Relaxed surfaces of ZrRh2 (Pnma)

Miller indices refer to the conventional cell with roughly a = 5.5 Å, b = 4.3 Å, c = 8.2 Å. A slab's termination, or an adsorbate's site, needn't be the most stable one. Unless it was free, the lattice is the bulk crystal's, which may come from another functional.

A (001) slab (8 Rh and 4 Zr atoms), relaxed in r2SCAN:
12
Lattice="4.3044 0 0 0 5.4925 0 0 0 22.1306" pbc="T T F"
Rh 1.076 3.733 7.768
Zr 1.076 1.023 7.935
Rh 3.228 5.185 8.859
Rh 3.228 2.42 9.088
Zr 1.076 3.767 10.238
Rh 1.076 0.964 10.483
Rh 3.228 4.529 11.647
Zr 3.228 1.725 11.892
Rh 1.076 3.073 13.043
Rh 1.076 0.307 13.271
Zr 3.228 4.469 14.195
Rh 3.228 1.759 14.362

A (001) slab with H added as an adsorbate (1 H, 16 Rh and 8 Zr atoms), relaxed in r2SCAN with the first 12 atoms held:
25
Lattice="4.3044 5.4925 0 -4.3044 5.4925 0 0 0 22.1306" pbc="T T F"
Rh 1.076 3.733 6.518
Rh 1.076 9.226 6.518
Zr -3.228 6.516 6.685
Zr 1.076 6.516 6.685
Rh -1.076 5.185 7.609
Rh 3.228 5.185 7.609
Rh -1.076 2.42 7.838
Rh -1.076 7.912 7.838
Zr 1.076 3.767 8.988
Zr 1.076 9.26 8.988
Rh -3.228 6.456 9.233
Rh 1.076 6.456 9.233
Rh -1.076 4.536 10.396
Rh 3.245 4.526 10.41
Zr -1.083 1.727 10.635
Zr -1.076 7.216 10.642
Rh 1.07 3.07 11.77
Rh 1.08 8.57 11.79
Rh 1.08 5.802 12.017
Rh -3.267 5.794 12.073
Zr -1.034 4.451 12.936
Zr 3.19 4.452 12.949
Rh -1.114 1.781 13.113
Rh -1.05 7.249 13.126
H -2.506 6.241 13.57

A (001) slab with H added as an adsorbate (1 H, 16 Rh and 8 Zr atoms), relaxed in r2SCAN with the first 12 atoms held:
25
Lattice="4.3044 5.4925 0 -4.3044 5.4925 0 0 0 22.1306" pbc="T T F"
Rh 1.076 3.733 6.518
Rh 1.076 9.226 6.518
Zr -3.228 6.516 6.685
Zr 1.076 6.516 6.685
Rh -1.076 5.185 7.609
Rh 3.228 5.185 7.609
Rh -1.076 2.42 7.838
Rh -1.076 7.912 7.838
Zr 1.076 3.767 8.988
Zr 1.076 9.26 8.988
Rh -3.228 6.456 9.233
Rh 1.076 6.456 9.233
Rh -1.077 4.541 10.4
Rh 3.221 4.551 10.399
Zr -1.082 1.742 10.643
Zr -1.07 7.231 10.639
Rh 1.1 3.1 11.835
Rh 1.071 8.588 11.79
Rh 1.073 5.826 12.021
Rh -3.199 5.817 12.07
Zr -1.052 4.485 12.947
Zr 3.217 4.49 12.942
Rh -1.07 1.783 13.128
Rh -1.04 7.282 13.122
H 0.772 1.679 13.205

A (001) slab with H added as an adsorbate (1 H, 16 Rh and 8 Zr atoms), relaxed in r2SCAN with the first 12 atoms held:
25
Lattice="4.3044 5.4925 0 -4.3044 5.4925 0 0 0 22.1306" pbc="T T F"
Rh 1.076 3.733 6.518
Rh 1.076 9.226 6.518
Zr -3.228 6.516 6.685
Zr 1.076 6.516 6.685
Rh -1.076 5.185 7.609
Rh 3.228 5.185 7.609
Rh -1.076 2.42 7.838
Rh -1.076 7.912 7.838
Zr 1.076 3.767 8.988
Zr 1.076 9.26 8.988
Rh -3.228 6.456 9.233
Rh 1.076 6.456 9.233
Rh -1.056 4.523 10.414
Rh 3.227 4.517 10.401
Zr -1.073 1.72 10.64
Zr -1.09 7.22 10.647
Rh 1.076 8.564 11.787
Rh 1.033 3.086 11.882
Rh -3.238 5.796 12.019
Rh 1.067 5.808 11.999
Zr 3.239 4.507 12.946
Zr -1.106 4.488 12.955
Rh -1.128 1.745 13.121
Rh -1.049 7.248 13.133
H 1.827 2.691 13.481

A (001) slab with H added as an adsorbate (1 H, 16 Rh and 8 Zr atoms), relaxed in r2SCAN with the first 12 atoms held:
25
Lattice="4.3044 5.4925 0 -4.3044 5.4925 0 0 0 22.1306" pbc="T T F"
Rh 1.076 3.733 6.518
Rh 1.076 9.226 6.518
Zr -3.228 6.516 6.685
Zr 1.076 6.516 6.685
Rh -1.076 5.185 7.609
Rh 3.228 5.185 7.609
Rh -1.076 2.42 7.838
Rh -1.076 7.912 7.838
Zr 1.076 3.767 8.988
Zr 1.076 9.26 8.988
Rh -3.228 6.456 9.233
Rh 1.076 6.456 9.233
Rh -1.071 4.549 10.398
Rh 3.224 4.549 10.398
Zr -1.087 1.743 10.643
Zr -1.065 7.236 10.643
Rh 1.076 3.108 11.832
Rh 1.076 8.583 11.797
Rh 1.076 5.833 12.031
Rh -3.228 5.808 12.054
Zr -1.059 4.487 12.942
Zr 3.211 4.487 12.942
Rh -1.05 1.783 13.126
Rh -1.102 7.275 13.126
H 1.076 1.717 13.177

A (001) slab with OH added as an adsorbate (1 H, 1 O, 16 Rh and 8 Zr atoms), relaxed in r2SCAN with the first 12 atoms held:
26
Lattice="4.3044 5.4925 0 -4.3044 5.4925 0 0 0 22.1306" pbc="T T F"
Rh 1.076 3.733 6.518
Rh 1.076 9.226 6.518
Zr -3.228 6.516 6.685
Zr 1.076 6.516 6.685
Rh -1.076 5.185 7.609
Rh 3.228 5.185 7.609
Rh -1.076 2.42 7.838
Rh -1.076 7.912 7.838
Zr 1.076 3.767 8.988
Zr 1.076 9.26 8.988
Rh -3.228 6.456 9.233
Rh 1.076 6.456 9.233
Rh 3.227 4.513 10.395
Rh -1.079 4.584 10.386
Zr -1.075 1.722 10.604
Zr -1.092 7.249 10.752
Rh 1.025 3.074 11.731
Rh 1.118 8.585 11.778
Rh 1.103 5.782 11.946
Rh -3.243 5.828 12.034
Zr -1.113 4.541 12.934
Zr 3.214 4.556 13.035
Rh -1.106 1.809 13.091
Rh -0.749 7.182 13.271
O -1.448 8.738 14.618
H 1.971 3.029 14.927

A (001) slab with OH added as an adsorbate (1 H, 1 O, 16 Rh and 8 Zr atoms), relaxed in r2SCAN with the first 12 atoms held:
26
Lattice="4.3044 5.4925 0 -4.3044 5.4925 0 0 0 22.1306" pbc="T T F"
Rh 1.076 3.733 6.518
Rh 1.076 9.226 6.518
Zr -3.228 6.516 6.685
Zr 1.076 6.516 6.685
Rh -1.076 5.185 7.609
Rh 3.228 5.185 7.609
Rh -1.076 2.42 7.838
Rh -1.076 7.912 7.838
Zr 1.076 3.767 8.988
Zr 1.076 9.26 8.988
Rh -3.228 6.456 9.233
Rh 1.076 6.456 9.233
Rh -1.076 4.544 10.382
Rh 3.228 4.535 10.388
Zr -1.076 1.722 10.647
Zr -1.076 7.232 10.649
Rh 1.081 3.08 11.774
Rh 1.071 8.573 11.774
Rh -3.246 5.8 11.995
Rh 1.094 5.8 11.995
Zr -1.076 4.477 12.927
Rh -1.076 1.805 13.106
Rh -1.076 7.221 13.1
Zr 3.228 4.475 13.184
O 3.228 4.465 15.121
H 3.228 4.491 16.074

A (001) slab (16 Rh and 8 Zr atoms), relaxed in r2SCAN with the first 12 atoms held:
24
Lattice="4.3044 5.4925 0 -4.3044 5.4925 0 0 0 22.1306" pbc="T T F"
Rh 1.076 3.733 6.518
Rh 1.076 9.226 6.518
Zr -3.228 6.516 6.685
Zr 1.076 6.516 6.685
Rh -1.076 5.185 7.609
Rh 3.228 5.185 7.609
Rh -1.076 2.42 7.838
Rh -1.076 7.912 7.838
Zr 1.076 3.767 8.988
Zr 1.076 9.26 8.988
Rh -3.228 6.456 9.233
Rh 1.076 6.456 9.233
Rh -1.076 4.532 10.395
Rh 3.229 4.529 10.397
Zr -1.076 1.725 10.644
Zr -1.075 7.218 10.648
Rh 1.074 3.072 11.786
Rh 1.078 8.564 11.788
Rh -3.228 5.8 12.029
Rh 1.079 5.799 12.029
Zr -1.074 4.471 12.943
Zr 3.231 4.469 12.943
Rh -1.075 1.766 13.118
Rh -1.074 7.257 13.119

A (001) slab (16 Rh and 8 Zr atoms), relaxed in HSE06+D4 with the first 12 atoms held:
24
Lattice="4.3044 5.4925 0 -4.3044 5.4925 0 0 0 22.1306" pbc="T T F"
Rh 1.076 3.733 6.518
Rh 1.076 9.226 6.518
Zr -3.228 6.516 6.685
Zr 1.076 6.516 6.685
Rh -1.076 5.185 7.609
Rh 3.228 5.185 7.609
Rh -1.076 2.42 7.838
Rh -1.076 7.912 7.838
Zr 1.076 3.767 8.988
Zr 1.076 9.26 8.988
Rh -3.228 6.456 9.233
Rh 1.076 6.456 9.233
Rh -1.076 4.467 10.337
Rh 3.228 4.467 10.337
Zr -1.076 1.671 10.582
Zr -1.076 7.164 10.582
Rh 1.076 3 11.696
Rh 1.076 8.493 11.696
Rh -3.228 5.713 11.942
Rh 1.076 5.713 11.942
Zr -1.076 4.396 12.846
Zr 3.228 4.396 12.846
Rh -1.076 1.692 13.007
Rh -1.076 7.185 13.007

A (001) slab with H added as an adsorbate (1 H, 16 Rh and 8 Zr atoms), relaxed in HSE06+D4 with the first 12 atoms held:
25
Lattice="4.3044 5.4925 0 -4.3044 5.4925 0 0 0 22.1306" pbc="T T F"
Rh 1.076 3.733 6.518
Rh 1.076 9.226 6.518
Zr -3.228 6.516 6.685
Zr 1.076 6.516 6.685
Rh -1.076 5.185 7.609
Rh 3.228 5.185 7.609
Rh -1.076 2.42 7.838
Rh -1.076 7.912 7.838
Zr 1.076 3.767 8.988
Zr 1.076 9.26 8.988
Rh -3.228 6.456 9.233
Rh 1.076 6.456 9.233
Rh -1.073 4.483 10.336
Rh 3.246 4.471 10.348
Zr -1.084 1.683 10.574
Zr -1.074 7.171 10.579
Rh 1.068 3.02 11.67
Rh 1.079 8.516 11.69
Rh -3.28 5.734 11.985
Rh 1.075 5.735 11.952
Zr -1.041 4.401 12.838
Zr 3.186 4.401 12.852
Rh -1.112 1.747 13.007
Rh -1.067 7.207 13.017
H -2.533 6.236 13.453

A (001) slab with H added as an adsorbate (1 H, 16 Rh and 8 Zr atoms), relaxed in HSE06+D4 with the first 12 atoms held:
25
Lattice="4.3044 5.4925 0 -4.3044 5.4925 0 0 0 22.1306" pbc="T T F"
Rh 1.076 3.733 6.518
Rh 1.076 9.226 6.518
Zr -3.228 6.516 6.685
Zr 1.076 6.516 6.685
Rh -1.076 5.185 7.609
Rh 3.228 5.185 7.609
Rh -1.076 2.42 7.838
Rh -1.076 7.912 7.838
Zr 1.076 3.767 8.988
Zr 1.076 9.26 8.988
Rh -3.228 6.456 9.233
Rh 1.076 6.456 9.233
Rh -1.079 4.473 10.341
Rh 3.218 4.488 10.337
Zr -1.082 1.688 10.579
Zr -1.067 7.176 10.573
Rh 1.104 3.035 11.714
Rh 1.071 8.52 11.692
Rh -3.185 5.74 11.984
Rh 1.081 5.752 11.953
Zr 3.221 4.429 12.843
Zr -1.042 4.42 12.851
Rh -1.039 1.728 13.019
Rh -1.054 7.231 13.007
H 0.778 1.548 13.148

A (001) slab with OH added as an adsorbate (1 H, 1 O, 16 Rh and 8 Zr atoms), relaxed in HSE06+D4 with the first 12 atoms held:
26
Lattice="4.3044 5.4925 0 -4.3044 5.4925 0 0 0 22.1306" pbc="T T F"
Rh 1.076 3.733 6.518
Rh 1.076 9.226 6.518
Zr -3.228 6.516 6.685
Zr 1.076 6.516 6.685
Rh -1.076 5.185 7.609
Rh 3.228 5.185 7.609
Rh -1.076 2.42 7.838
Rh -1.076 7.912 7.838
Zr 1.076 3.767 8.988
Zr 1.076 9.26 8.988
Rh -3.228 6.456 9.233
Rh 1.076 6.456 9.233
Rh 3.226 4.444 10.345
Rh -1.077 4.508 10.324
Zr -1.077 1.665 10.547
Zr -1.086 7.181 10.675
Rh 1.027 2.998 11.629
Rh 1.113 8.518 11.682
Rh 1.089 5.702 11.875
Rh -3.23 5.75 11.954
Zr -1.118 4.461 12.836
Zr 3.223 4.495 12.928
Rh -1.104 1.756 12.992
Rh -0.78 7.108 13.159
O -1.545 8.637 14.436
H 1.85 2.931 14.661
